Relaxed structures from a DFT study of these cases:
- MoCl5 adsorbed on a full inhibitor layer of hexanethiol (bound by HexSH → C6H13S* + ½ H2; 6.1 per nm²) on bare W(110)
- the reaction MoCl5 → MoCl4* + Cl* at a full inhibitor layer of hexanethiol (bound by HexSH → C6H13S* + ½ H2; 6.1 per nm²) on bare W(110)
- the reaction [C6H13S]* + MoCl5 → Cl* + [C6H13S]MoCl4 at a full inhibitor layer of hexanethiol (bound by HexSH → C6H13S* + ½ H2; 6.1 per nm²) on bare W(110)
- MoCl5 adsorbed on a full inhibitor layer of hexanethiol (bound by HexSH → C6H13S* + ½ H2; 6.1 per nm²), less one molecule per cell, on bare W(110)
- the reaction [C6H13S]* + MoCl5 → Cl* + [C6H13S]MoCl4 at a full inhibitor layer of hexanethiol (bound by HexSH → C6H13S* + ½ H2; 6.1 per nm²), less one molecule per cell, on bare W(110)
- the reaction MoCl5 → MoCl5* (between the inhibitors) at a full inhibitor layer of hexanethiol (bound by HexSH → C6H13S* + ½ H2; 6.1 per nm²), less one molecule per cell, on bare W(110)

They can include metastable forms and reference structures, such as a clean host or a free molecule. Learned potentials proposed many of the starting structures, and made any amorphous part.

A slab (C48Cl5H104MoS8W84, net moment 1.7 μB), relaxed in r2SCAN+rVV10 with the first 42 atoms held:
250
Lattice="12.9382 0 0 -5.9863 11.47 0 0 0 32.5" pbc="T T F"
W 3.862 0.273 6
W 11.586 0.819 6
W 6.373 1.365 6
W 1.159 1.912 6
W 8.883 2.458 6
W 3.669 3.004 6
W -1.545 3.55 6
W 6.179 4.096 6
W 0.965 4.643 6
W 8.69 5.189 6
W 3.476 5.735 6
W -1.738 6.281 6
W 5.986 6.827 6
W 0.772 7.374 6
W 8.497 7.92 6
W 3.283 8.466 6
W -1.931 9.012 6
W 5.793 9.558 6
W 0.579 10.104 6
W -4.635 10.651 6
W 3.09 11.197 6
W 0 0 8.235
W 7.724 0.546 8.235
W 2.51 1.092 8.235
W 10.235 1.639 8.235
W 5.021 2.185 8.235
W -0.193 2.731 8.235
W 7.531 3.277 8.235
W 2.317 3.823 8.235
W 10.042 4.37 8.235
W 4.828 4.916 8.235
W -0.386 5.462 8.235
W 7.338 6.008 8.235
W 2.124 6.554 8.235
W -3.09 7.101 8.235
W 4.635 7.647 8.235
W -0.579 8.193 8.235
W 7.145 8.739 8.235
W 1.931 9.285 8.235
W -3.283 9.832 8.235
W 4.441 10.378 8.235
W -0.772 10.924 8.235
W 3.853 0.279 10.458
W 11.591 0.827 10.451
W 6.383 1.366 10.456
W 1.16 1.926 10.498
W 8.887 2.459 10.465
W 3.676 2.992 10.456
W -1.533 3.557 10.497
W 6.176 4.1 10.451
W 0.974 4.657 10.48
W 8.699 5.183 10.458
W 3.479 5.729 10.491
W -1.753 6.282 10.455
W 5.987 6.82 10.464
W 0.765 7.373 10.491
W 8.493 7.93 10.457
W 3.288 8.474 10.485
W -1.926 9.01 10.451
W 5.789 9.548 10.488
W 0.573 10.102 10.464
W -4.636 10.655 10.465
W 3.083 11.188 10.488
W 7.713 0.556 12.618
W 5.035 2.193 12.641
W -0.234 2.664 12.617
W 7.529 3.289 12.645
W 10.039 4.356 12.647
W 4.837 4.915 12.62
W 7.357 6.018 12.636
W 2.156 6.608 12.608
W -3.088 7.116 12.642
W -0.586 8.2 12.617
W 7.16 8.734 12.62
W -3.27 9.835 12.644
W 4.473 10.43 12.624
W -0.773 10.945 12.636
W 0.019 0.011 12.687
W 2.5 1.085 12.65
W 10.235 1.661 12.688
W 2.352 3.81 12.772
W -0.416 5.488 12.77
W 4.661 7.654 12.784
W 1.924 9.312 12.785
S 1.341 5.269 14.397
S 8.491 2.021 14.486
S 3.479 2.384 14.513
S -2.204 5.82 14.517
S 5.818 6.145 14.524
S 3.699 9.152 14.504
S 0.056 9.638 14.525
S -4.835 10.106 14.484
H 6.599 1.22 15.721
H 8.289 8.076 15.743
H 10.258 0.295 15.775
H 3.379 0.385 15.838
H 6.065 4.131 15.802
H 8.994 4.764 15.797
H -1.844 8.859 15.77
H 5.752 10.873 15.765
H 7.981 0.125 15.919
C 7.668 1.172 15.948
H 1.903 1.362 16.024
C 2.996 1.393 16.028
H 10.549 3.922 15.993
H 4.442 4.816 16.014
C 10.06 4.9 16.006
C 5.509 5.051 16.01
H -0.466 7.76 15.967
C -0.772 8.809 15.985
H 6.684 8.8 15.962
C 7.757 9.005 15.967
C 1.314 5.233 16.234
C 4.038 9.698 16.272
C 4.818 10.991 16.323
H 1.757 4.274 16.504
H 0.256 5.215 16.501
H 3.082 6.427 16.498
H 1.594 7.344 16.519
H 4.566 8.855 16.725
H 3.05 9.77 16.734
C 2.046 6.404 16.855
H -0.13 1.164 17.052
H 11.313 2.057 17.061
C 8.037 1.853 17.249
H 4.652 2.076 17.219
H 7.673 2.887 17.239
H 7.033 5.954 17.224
H -3.086 6.656 17.228
C -4.723 9.667 17.25
H -3.637 9.82 17.218
H -0.731 10.546 17.247
H 9.127 1.916 17.336
C 3.559 2.01 17.291
C -2.621 5.665 17.286
C 5.955 5.756 17.274
H 5.471 6.74 17.33
C -0.378 9.507 17.269
H 0.716 9.562 17.332
H -5.168 10.665 17.327
H 3.203 3.042 17.389
H -1.546 5.845 17.399
C 11.898 1.332 17.647
C 11.117 0.023 17.731
H 10.194 0.173 18.304
H 1.039 3.075 18.289
H -0.474 3.982 18.286
H 5.707 10.748 18.291
H 7.804 0.069 18.439
H 6.381 1.09 18.41
C 2.011 6.314 18.379
H 8.315 7.865 18.439
H 3.633 0.238 18.521
H 2.079 1.044 18.53
C 7.477 1.118 18.465
C 3.16 1.228 18.541
H 10.174 3.884 18.499
H 6.115 3.987 18.501
H 4.544 4.75 18.547
H 8.714 4.85 18.483
C 9.809 4.918 18.519
C 5.619 4.965 18.533
H -0.568 7.752 18.495
H -2.007 8.745 18.467
H 6.759 8.666 18.484
C -0.911 8.793 18.507
C 7.841 8.854 18.486
H 2.472 5.373 18.704
H 0.971 6.264 18.723
H 3.756 7.532 18.694
H 2.249 8.425 18.711
C 0.108 3.239 18.839
C -0.669 1.943 18.988
C 2.715 7.487 19.043
H -0.085 1.23 19.579
H 11.369 2.119 19.585
C 7.907 1.745 19.786
C 3.535 1.956 19.826
H 4.614 2.161 19.827
H 7.612 2.801 19.802
H 3.042 2.937 19.84
H 0.358 3.659 19.815
C -2.693 5.583 19.818
H -1.597 5.635 19.843
C 6.001 5.693 19.815
H 7.079 5.895 19.817
H -3.043 6.624 19.829
H 5.515 6.677 19.834
C -4.709 9.545 19.787
C -0.471 9.452 19.807
H 0.623 9.524 19.827
H -3.628 9.733 19.794
H -5.184 10.534 19.832
H -0.836 10.486 19.839
H 9.003 1.741 19.854
C 2.7 7.433 20.564
H 6.237 0.993 20.918
H 3.17 6.502 20.898
H 1.663 7.389 20.915
H 4.453 8.676 20.855
H 2.941 9.567 20.872
C 7.33 1.031 21.002
H 4.549 4.699 21.048
H 8.663 4.767 21.025
H -0.59 7.669 21.001
H 8.242 7.737 20.957
H -2.04 8.636 21.027
H 6.745 8.641 21.043
C -0.947 8.704 21.045
C 7.835 8.753 21.027
H 1.683 11.46 20.996
H 3.606 0.193 21.055
H 2.071 1.041 21.107
C 3.156 1.193 21.089
H 10.156 3.846 21.085
H 6.121 3.944 21.055
C 5.622 4.92 21.07
C 9.754 4.866 21.069
C 3.41 8.628 21.179
Cl 11.191 0.055 21.681
C 7.734 1.684 22.313
C -2.779 5.584 22.348
H 3.409 8.604 22.269
C -4.645 9.414 22.316
C -0.488 9.354 22.342
H 8.819 1.736 22.395
C 3.584 1.914 22.358
H 4.662 2.095 22.368
H 7.352 2.706 22.39
Cl -0.152 2.806 22.391
H 3.074 2.876 22.446
H -1.691 5.615 22.445
C 5.969 5.66 22.354
H 7.042 5.858 22.419
H -3.153 6.612 22.363
H 5.454 6.622 22.406
H -3.555 9.44 22.391
H 0.603 9.393 22.399
H -4.997 10.444 22.362
H -0.858 10.38 22.424
H 7.366 1.123 23.174
H 3.329 1.334 23.246
H 5.684 5.082 23.234
H 9.774 5.07 23.229
H -0.846 8.801 23.212
H 7.908 8.895 23.196
Mo 11.765 1.045 23.671
Cl 0.787 0.66 24.699
Cl 10.419 2.54 24.666
Cl 4.755 10.725 24.775

A slab (C48Cl5H104MoS8W84, net moment 0.5 μB), relaxed in r2SCAN+rVV10 with the first 42 atoms held:
250
Lattice="12.9382 0 0 -5.9863 11.47 0 0 0 32.5" pbc="T T F"
W 3.862 0.273 6
W 11.586 0.819 6
W 6.373 1.365 6
W 1.159 1.912 6
W 8.883 2.458 6
W 3.669 3.004 6
W -1.545 3.55 6
W 6.179 4.096 6
W 0.965 4.643 6
W 8.69 5.189 6
W 3.476 5.735 6
W -1.738 6.281 6
W 5.986 6.827 6
W 0.772 7.374 6
W 8.497 7.92 6
W 3.283 8.466 6
W -1.931 9.012 6
W 5.793 9.558 6
W 0.579 10.104 6
W -4.635 10.651 6
W 3.09 11.197 6
W 0 0 8.235
W 7.724 0.546 8.235
W 2.51 1.092 8.235
W 10.235 1.639 8.235
W 5.021 2.185 8.235
W -0.193 2.731 8.235
W 7.531 3.277 8.235
W 2.317 3.823 8.235
W 10.042 4.37 8.235
W 4.828 4.916 8.235
W -0.386 5.462 8.235
W 7.338 6.008 8.235
W 2.124 6.554 8.235
W -3.09 7.101 8.235
W 4.635 7.647 8.235
W -0.579 8.193 8.235
W 7.145 8.739 8.235
W 1.931 9.285 8.235
W -3.283 9.832 8.235
W 4.441 10.378 8.235
W -0.772 10.924 8.235
W 3.654 2.997 10.447
W 0.781 7.368 10.447
W -4.638 10.649 10.448
W 3.862 0.27 10.476
W 11.601 0.821 10.491
W 6.381 1.367 10.462
W 1.152 1.913 10.507
W 8.878 2.461 10.456
W -1.549 3.551 10.494
W 6.16 4.088 10.464
W 0.942 4.624 10.466
W 8.701 5.211 10.454
W 3.484 5.739 10.488
W -1.756 6.288 10.453
W 5.986 6.839 10.465
W 8.507 7.944 10.463
W 3.279 8.467 10.518
W -1.915 9.009 10.462
W 5.787 9.545 10.47
W 0.602 10.122 10.473
W 3.09 11.198 10.484
W 7.561 3.404 12.52
W 2.541 1.05 12.602
W 10.169 1.7 12.635
W 4.803 4.911 12.593
W -0.41 5.478 12.636
W 7.323 6.066 12.64
W 2.056 6.443 12.587
W -0.572 8.166 12.623
W 7.166 8.724 12.571
W -0.746 10.967 12.581
W 0.064 0.008 12.723
W -0.157 2.733 12.716
W 2.383 3.81 12.747
W -3.115 7.047 12.664
W 1.928 9.298 12.715
W 4.529 10.409 12.656
W 7.746 0.537 12.828
W 5.035 2.183 12.753
W 10.026 4.397 12.767
W -3.236 9.813 12.76
W 4.64 7.681 12.914
S 6.771 2.166 14.398
S 2.678 7.736 14.408
S -1.409 9.529 14.413
S 0.67 4.448 14.526
S 5.742 6.145 14.533
S -4.904 9.873 14.526
S 3.34 2.276 14.563
Mo 10.183 0.344 14.842
Cl -0.396 1.242 14.846
S -2.602 5.951 14.765
Cl 9.881 2.77 14.951
Cl 1.928 10.785 15.009
Cl 4.93 9.541 15.08
H 4.034 4.951 15.775
H 6.93 8.165 15.842
H 1.907 0.782 15.86
H 5.632 4.202 15.892
H 8.185 6.172 15.9
H 3.631 0.39 16.014
C 2.898 1.197 16.046
C 5.093 5.143 15.973
C 7.789 8.806 16.039
H -1.055 3.884 16.114
H 8.874 4.565 16.118
C 9.101 5.63 16.129
H 1.093 7.467 16.101
H -4.256 8.187 16.086
H 6.212 0.73 16.154
C 6.358 1.811 16.159
C 0.03 3.927 16.225
C 2.187 7.452 16.161
H -1.896 8.123 16.217
C -1.819 9.213 16.193
H 5.385 2.282 16.279
H -2.809 9.644 16.322
H 0.399 2.916 16.383
H 2.5 6.425 16.353
H 8.352 1.958 16.997
H 0.146 9.43 17.094
H 2.37 9.42 17.053
H 6.826 10.429 17.079
C 7.326 2.236 17.238
H 0.065 5.835 17.235
C 2.727 8.402 17.213
H 3.813 8.47 17.151
C 2.957 1.991 17.336
H 2.323 2.878 17.256
C 5.354 5.837 17.293
H 4.841 6.802 17.311
C -0.892 9.724 17.275
C 7.593 9.67 17.267
H -0.908 10.819 17.304
Cl 10.403 0.409 17.359
H 7.299 3.325 17.359
C 0.462 4.822 17.362
H 1.554 4.913 17.379
H -2.13 5.816 17.417
C 9.735 6.04 17.45
H 6.423 6.06 17.376
H 3.97 2.368 17.5
H -4.418 10.213 17.483
H -3.273 7.125 17.578
H 7.144 0.468 18.433
H 3.845 4.782 18.429
H 6.16 8.497 18.36
H 3.056 0.205 18.543
H 1.467 0.946 18.501
C 6.925 1.538 18.538
H 5.43 4.034 18.48
C 4.919 5.005 18.498
C 7.191 8.846 18.488
C 2.538 1.173 18.555
H 9.366 4.286 18.643
C 2.326 7.929 18.605
H 7.813 7.944 18.555
C -1.389 9.168 18.613
H -2.484 9.253 18.648
H 5.838 1.616 18.683
H -1.096 4.179 18.715
C -0.002 4.237 18.698
H 8.048 5.438 18.661
C 9.141 5.359 18.676
H 1.232 7.887 18.686
H -1.18 8.091 18.653
H 0.349 3.201 18.775
H 2.674 6.9 18.757
H 3.978 8.866 19.619
H 2.545 9.851 19.561
H 8.71 1.974 19.653
C 2.885 8.818 19.708
H 6.671 10.522 19.732
C 7.625 2.076 19.777
C 5.214 5.704 19.82
H 0.129 6.062 19.845
C 7.31 9.631 19.787
C -0.817 9.848 19.848
H 0.278 9.804 19.829
H -1.074 10.915 19.83
C 2.863 1.89 19.86
H 3.944 2.074 19.908
H 2.395 2.883 19.86
H 7.42 3.15 19.876
C 0.494 5.027 19.902
H 1.589 5.1 19.866
H 6.28 5.955 19.866
H 4.685 6.663 19.851
H -4.598 9.998 19.889
H -2.172 5.94 19.964
C 9.67 5.97 19.968
H -3.532 7.035 19.995
H 7.406 0.288 20.94
H 5.91 8.478 20.938
C 7.173 1.354 21.039
H 5.361 3.914 21.003
H 3.768 4.636 21
C 4.837 4.878 21.043
H 7.552 7.892 21.026
C 6.951 8.809 21.017
H 2.858 0.116 21.068
H 1.343 0.989 21.086
C 2.431 1.125 21.103
H 6.079 1.412 21.111
C 2.497 8.326 21.096
H -2.436 9.219 21.112
C -1.339 9.219 21.135
H 9.478 4.242 21.23
C 0.077 4.415 21.233
H 8.055 5.255 21.187
C 9.151 5.288 21.225
H 2.832 7.288 21.213
H -1.047 8.161 21.16
H 1.404 8.289 21.171
H 0.436 3.38 21.279
H -1.016 4.353 21.275
H 2.734 10.22 22.129
C 3.064 9.182 22.22
H 4.157 9.188 22.197
C 7.794 1.903 22.315
H 8.885 1.85 22.273
C 7.155 9.566 22.322
H 6.555 10.48 22.342
C 2.853 1.813 22.394
H 3.939 1.933 22.436
C 0.599 5.198 22.43
H 1.692 5.241 22.425
C 5.152 5.579 22.358
H 6.221 5.794 22.443
H 0.237 6.23 22.412
H 4.623 6.532 22.434
H -4.736 9.859 22.444
C -0.852 9.922 22.393
H -1.177 10.966 22.409
H 2.413 2.811 22.471
H 7.521 2.951 22.464
C 9.597 5.982 22.504
H 9.244 7.017 22.532
H 0.239 9.92 22.45
H -2.251 6.008 22.577
H 7.466 1.343 23.193
H 4.866 4.967 23.216
H 2.753 8.816 23.201
H 6.874 8.962 23.187
H 2.545 1.244 23.273
H -1.235 9.44 23.295
H 0.286 4.749 23.374
H 9.217 5.474 23.393

A slab (C48Cl5H104MoS8W84, net moment 0.6 μB), relaxed in r2SCAN+rVV10 with the first 42 atoms held:
250
Lattice="12.9382 0 0 -5.9863 11.47 0 0 0 32.5" pbc="T T F"
W 3.862 0.273 6
W 11.586 0.819 6
W 6.373 1.365 6
W 1.159 1.912 6
W 8.883 2.458 6
W 3.669 3.004 6
W -1.545 3.55 6
W 6.179 4.096 6
W 0.965 4.643 6
W 8.69 5.189 6
W 3.476 5.735 6
W -1.738 6.281 6
W 5.986 6.827 6
W 0.772 7.374 6
W 8.497 7.92 6
W 3.283 8.466 6
W -1.931 9.012 6
W 5.793 9.558 6
W 0.579 10.104 6
W -4.635 10.651 6
W 3.09 11.197 6
W 0 0 8.235
W 7.724 0.546 8.235
W 2.51 1.092 8.235
W 10.235 1.639 8.235
W 5.021 2.185 8.235
W -0.193 2.731 8.235
W 7.531 3.277 8.235
W 2.317 3.823 8.235
W 10.042 4.37 8.235
W 4.828 4.916 8.235
W -0.386 5.462 8.235
W 7.338 6.008 8.235
W 2.124 6.554 8.235
W -3.09 7.101 8.235
W 4.635 7.647 8.235
W -0.579 8.193 8.235
W 7.145 8.739 8.235
W 1.931 9.285 8.235
W -3.283 9.832 8.235
W 4.441 10.378 8.235
W -0.772 10.924 8.235
W 3.878 0.288 10.45
W 6.385 1.366 10.443
W 3.692 2.987 10.437
W -1.742 6.271 10.437
W 11.583 0.834 10.489
W 1.166 1.91 10.489
W 8.884 2.466 10.456
W -1.537 3.543 10.501
W 6.173 4.113 10.451
W 0.965 4.627 10.471
W 8.692 5.21 10.464
W 3.464 5.736 10.471
W 6 6.846 10.486
W 0.777 7.378 10.51
W 8.483 7.924 10.49
W 3.276 8.458 10.502
W -1.939 8.994 10.466
W 5.794 9.566 10.478
W 0.585 10.104 10.465
W -4.632 10.644 10.462
W 3.084 11.192 10.474
W -3.195 9.924 12.535
W 7.712 0.56 12.574
W 5.017 2.171 12.637
W 7.527 3.291 12.619
W 2.385 3.809 12.597
W 9.977 4.382 12.599
W 4.601 7.679 12.618
W -0.592 8.184 12.6
W -0.717 10.941 12.63
W -5.914 11.455 12.636
W -0.193 2.793 12.686
W 4.827 4.878 12.654
W -0.473 5.55 12.722
W 7.277 5.982 12.675
W 2.055 6.433 12.695
W -3.109 7.099 12.742
W 4.415 10.479 12.667
W 2.544 1.093 12.759
W 10.242 1.682 12.766
W 7.042 8.768 12.857
W 1.935 9.298 12.896
S 1.006 4.471 14.425
S 3.009 7.694 14.428
S -3.952 8.616 14.374
S 8.274 1.975 14.498
S 0.091 9.607 14.524
S -2.269 5.634 14.565
S 3.793 2.103 14.727
S 5.904 5.705 14.713
Cl 11.488 2.156 14.86
Mo 5.753 11.17 14.862
Cl 1.143 0.343 14.955
Cl 3.453 10.536 15.117
Cl 6.103 8.82 15.235
H -0.268 7.579 15.817
H 7.283 0.232 15.872
H 5.006 0.316 15.854
H 7.05 3.894 15.872
H 3.263 0.111 16.015
C 7.464 1.293 16.037
H 1.239 2.708 16.011
H 9.946 3.796 15.974
C -0.508 8.631 16
H -1.589 8.754 15.954
C 4.075 0.835 16.073
H 6.512 1.818 16.092
H 5.291 3.859 16.107
C 6.175 4.501 16.096
C 9.925 4.875 16.117
H 8.886 5.208 16.105
H 3.295 6.123 16.121
H 8.032 7.4 16.123
C -4.052 8.081 16.131
C 0.832 3.709 16.157
C 2.867 7.126 16.176
H -0.244 3.635 16.294
H 1.792 7.041 16.338
H -3.144 7.496 16.251
H 9.381 1.252 17.026
H -4.926 9.888 16.966
H 4.615 8.014 17.059
C 8.349 1.55 17.239
H 2.543 4.472 17.23
C 3.541 7.969 17.238
H 3.194 9.003 17.199
C -4.185 9.129 17.214
C 1.455 4.414 17.333
H -1.202 5.12 17.255
H 1.157 9.106 17.276
C 0.066 9.179 17.29
C 4.088 1.55 17.414
H 3.384 2.39 17.384
H 8.369 2.626 17.445
C -2.275 5.298 17.372
C 6.32 5.277 17.398
H 1.083 5.441 17.411
H 7.313 5.739 17.445
H 5.61 6.111 17.405
H -3.227 9.643 17.356
H -0.163 10.247 17.358
Cl 5.796 11.439 17.384
H -2.377 6.374 17.532
H 5.072 2 17.581
H 2.031 11.19 18.312
H 7.301 8.062 18.373
H 2.669 0.394 18.548
C 7.872 0.795 18.476
H -0.23 7.398 18.481
C 8.332 8.416 18.5
H -1.58 8.516 18.519
C -0.483 8.466 18.524
C 3.73 0.667 18.605
H 6.792 0.94 18.614
H 1.488 2.646 18.584
H 6.725 3.532 18.617
H 10.439 3.505 18.553
C 1.091 3.667 18.621
C 6.098 4.432 18.649
H 9.061 4.586 18.627
C 10.158 4.564 18.611
C 3.268 7.389 18.621
H 8.945 7.515 18.643
H -1.699 11.194 18.559
H 0.002 3.552 18.677
H 5.061 4.075 18.663
H 3.661 6.365 18.682
H 2.186 7.301 18.777
H 9.679 1.044 19.609
H 4.954 8.305 19.604
H -5.164 10.151 19.64
C 8.605 1.222 19.74
C 3.867 8.232 19.738
H 3.499 9.263 19.654
H 2.686 4.476 19.829
H 1.135 9.015 19.834
C 0.04 9.066 19.823
C -4.514 9.274 19.752
C 4.027 1.358 19.93
H 3.537 2.34 19.946
H 8.486 2.305 19.876
C 1.592 4.382 19.869
C -2.256 5.181 19.901
H -1.159 5.209 19.879
C 6.386 5.203 19.93
H 1.211 5.412 19.876
H 7.431 5.541 19.928
H 5.783 6.119 19.945
H -3.491 9.655 19.857
H -0.204 10.135 19.854
H 5.103 1.567 19.993
H -2.577 6.23 19.954
H 7.024 8.11 20.89
H 2.259 10.897 20.865
C 8.107 0.507 20.989
H -0.242 7.321 21.046
H -1.608 8.413 21.04
C 8.044 8.494 21.005
H 2.509 0.422 21.129
H 7.025 0.658 21.085
H 10.593 3.421 21.132
H 9.124 4.366 21.131
H 8.686 7.607 21.082
C 3.544 7.675 21.118
C -0.511 8.384 21.068
H -1.963 11.023 21.093
C 3.595 0.561 21.152
H 1.579 2.671 21.173
H 6.7 3.469 21.162
H 0.1 3.601 21.202
C 1.191 3.695 21.167
H 5.064 4.086 21.202
C 6.116 4.398 21.194
C 10.217 4.45 21.153
H 3.932 6.652 21.194
H 2.455 7.581 21.217
H 9.883 0.819 22.194
H 5.182 8.606 22.194
H 3.69 9.541 22.213
H 7.51 10.198 22.236
C 8.802 0.972 22.261
C 4.094 8.526 22.254
C -4.791 9.311 22.285
H 8.632 2.039 22.432
C 1.686 4.448 22.395
H 2.777 4.533 22.39
C -2.288 5.142 22.437
H 1.285 5.465 22.419
C -0.015 9.015 22.362
H 1.076 8.976 22.428
H -0.305 10.068 22.423
C 4.011 1.214 22.463
H 5.098 1.323 22.519
H -1.199 5.219 22.495
C 6.437 5.168 22.468
H 7.489 5.464 22.492
H 5.841 6.081 22.535
H -2.691 6.157 22.489
H -3.765 9.652 22.45
H 3.578 2.213 22.558
H 8.441 0.432 23.139
H 3.843 8.105 23.23
H -0.421 8.505 23.238
H 7.844 8.729 23.157
H 3.688 0.629 23.326
H 1.394 3.95 23.321
H 10.308 4.601 23.322
H 6.237 4.571 23.36

A slab (C42ClH91S7W84), relaxed in r2SCAN+rVV10 with the first 42 atoms held:
225
Lattice="12.9382 0 0 -5.9863 11.47 0 0 0 32.5" pbc="T T F"
W 3.862 0.273 6
W 11.586 0.819 6
W 6.373 1.365 6
W 1.159 1.912 6
W 8.883 2.458 6
W 3.669 3.004 6
W -1.545 3.55 6
W 6.179 4.096 6
W 0.965 4.643 6
W 8.69 5.189 6
W 3.476 5.735 6
W -1.738 6.281 6
W 5.986 6.827 6
W 0.772 7.374 6
W 8.497 7.92 6
W 3.283 8.466 6
W -1.931 9.012 6
W 5.793 9.558 6
W 0.579 10.104 6
W -4.635 10.651 6
W 3.09 11.197 6
W 0 0 8.235
W 7.724 0.546 8.235
W 2.51 1.092 8.235
W 10.235 1.639 8.235
W 5.021 2.185 8.235
W -0.193 2.731 8.235
W 7.531 3.277 8.235
W 2.317 3.823 8.235
W 10.042 4.37 8.235
W 4.828 4.916 8.235
W -0.386 5.462 8.235
W 7.338 6.008 8.235
W 2.124 6.554 8.235
W -3.09 7.101 8.235
W 4.635 7.647 8.235
W -0.579 8.193 8.235
W 7.145 8.739 8.235
W 1.931 9.285 8.235
W -3.283 9.832 8.235
W 4.441 10.378 8.235
W -0.772 10.924 8.235
W -1.77 6.305 10.43
W 0.563 10.112 10.435
W 3.858 0.259 10.488
W 11.586 0.843 10.479
W 6.389 1.356 10.456
W 1.174 1.932 10.499
W 8.889 2.461 10.468
W 3.693 2.995 10.453
W -1.536 3.538 10.487
W 6.188 4.086 10.467
W 0.964 4.648 10.486
W 8.702 5.197 10.457
W 3.478 5.735 10.534
W 5.998 6.825 10.456
W 0.796 7.356 10.457
W 8.488 7.952 10.481
W 3.274 8.449 10.481
W -1.939 9.011 10.455
W 5.775 9.552 10.487
W -4.65 10.669 10.462
W 3.094 11.204 10.478
W 0.025 0.016 12.628
W 7.772 0.538 12.634
W 2.547 1.077 12.632
W 7.546 3.256 12.606
W 9.992 4.37 12.646
W 4.862 4.899 12.646
W -0.463 5.519 12.569
W 7.344 6.03 12.628
W -0.586 8.183 12.587
W 1.913 9.31 12.597
W 4.465 10.415 12.623
W -0.71 10.971 12.644
W 10.24 1.638 12.722
W 5.085 2.193 12.67
W -0.193 2.76 12.726
W -3.115 7.066 12.691
W 7.149 8.745 12.651
W 2.456 3.768 12.751
W 2.063 6.502 12.793
W 4.676 7.658 12.761
W -3.271 9.822 12.768
S 0.887 4.695 14.32
S 2.94 8.171 14.386
S -1.503 9.444 14.392
S 3.485 2.394 14.543
S 5.828 6.27 14.526
S -4.997 10.234 14.505
S -2.561 5.706 14.682
Cl 11.486 2.112 14.884
H 6.313 8.909 15.723
H 4.132 5.118 15.835
H 8.214 5.372 15.757
H 3.051 0.408 15.874
H 1.661 1.505 15.861
H 5.684 4.258 15.859
H 7.953 8.265 15.914
C 7.35 9.177 15.939
H 2.883 10.718 15.862
C 2.746 1.45 15.991
C 5.21 5.237 15.971
C 0.608 4.53 16.139
C 9.246 5.214 16.079
H 4.49 10.074 16.135
H 9.415 4.141 16.204
H -0.472 4.392 16.226
C 2.928 8.595 16.181
C -1.786 9.069 16.183
H -1.539 8.008 16.268
H -2.86 9.184 16.329
H 1.119 3.618 16.447
H 0.597 6.64 16.443
H 1.88 8.492 16.471
C 3.445 9.989 16.458
H 2.171 5.893 16.655
H 3.511 7.826 16.691
C 1.103 5.761 16.86
H 0.075 9.809 16.977
H -1.223 10.983 16.987
H 6.955 10.917 17.122
C -1.001 9.923 17.152
C 7.496 9.969 17.222
C 3.224 2.067 17.292
H 3.053 3.151 17.263
C 5.574 5.929 17.269
C 9.622 5.988 17.334
H 6.659 6.076 17.309
H 5.144 6.938 17.282
H 9.205 7.001 17.287
H 4.311 1.943 17.38
H -2.226 6.116 17.356
H -4.39 10.241 17.368
H 9.456 0.983 17.822
C 3.325 10.305 17.947
H 10.994 0.171 18.004
H 2.264 10.312 18.229
C 9.952 0.156 18.346
H 5.921 9.02 18.34
H 1.44 1.54 18.379
H 4.036 4.978 18.446
C 0.879 5.69 18.367
C 6.995 9.212 18.446
C 2.529 1.483 18.517
H 5.597 4.189 18.544
C 5.114 5.174 18.511
H 7.473 8.226 18.49
H 3.782 9.495 18.533
H 2.764 0.416 18.603
H 8.13 5.106 18.636
C 9.206 5.317 18.638
H -0.197 5.656 18.58
C -1.358 9.531 18.585
H 9.704 4.343 18.704
H 1.129 7.807 18.689
H -2.45 9.556 18.7
H 1.295 4.751 18.755
H -1.069 8.487 18.763
H 2.595 6.874 18.891
C 1.517 6.865 19.098
H -1.018 11.468 19.453
C -0.731 10.426 19.643
H 0.363 10.396 19.555
H 2.639 3.257 19.726
C 7.256 9.962 19.745
H 6.812 10.964 19.684
C 2.911 2.197 19.808
H 10.126 2.544 19.821
C 5.411 5.94 19.794
H 6.481 6.177 19.838
H -2.304 6.401 19.827
H 4.896 6.909 19.763
H 9.044 7.127 19.793
C 9.912 0.39 19.851
H 11.655 1.679 19.935
H 4.002 2.182 19.93
C 9.563 6.161 19.855
H -4.602 10.122 19.861
H 8.869 0.409 20.189
C 10.612 1.676 20.269
H 4.392 11.006 20.357
C 1.299 6.848 20.604
H 0.222 6.874 20.814
H 1.168 1.558 20.892
H 1.64 8.967 20.906
H 5.644 9.08 20.86
C 2.253 1.605 21.046
H 3.934 4.965 21.01
H 1.663 5.897 21.012
H 7.169 8.246 21.034
C 6.722 9.245 20.977
H 5.515 4.219 21.075
C 5.006 5.191 21.056
H 3.075 7.972 21.123
H -2.233 10.029 21.125
C -1.138 10.041 21.06
H 2.583 0.568 21.167
H 8.175 5.222 21.202
C 9.236 5.499 21.187
H 9.793 4.56 21.269
C 1.996 8.011 21.296
H -0.816 9.013 21.263
H 10.606 1.811 21.352
H 5.092 0.539 21.928
C -0.568 10.982 22.111
H 0.525 10.976 22.089
H 2.17 3.415 22.237
H 6.525 10.997 22.238
C 2.555 2.395 22.312
C 5.314 5.957 22.336
H 8.992 7.33 22.326
C 6.99 10.008 22.266
H 6.384 6.161 22.426
C 9.554 6.394 22.377
H -2.322 6.653 22.395
H 4.797 6.92 22.352
H 1.829 8.005 22.375
H -4.875 10.155 22.416
H 3.632 2.465 22.485
H 6.601 9.477 23.137
H -0.883 10.706 23.118
H 2.105 1.933 23.193
H 5.005 5.399 23.222
H 9.313 5.911 23.325
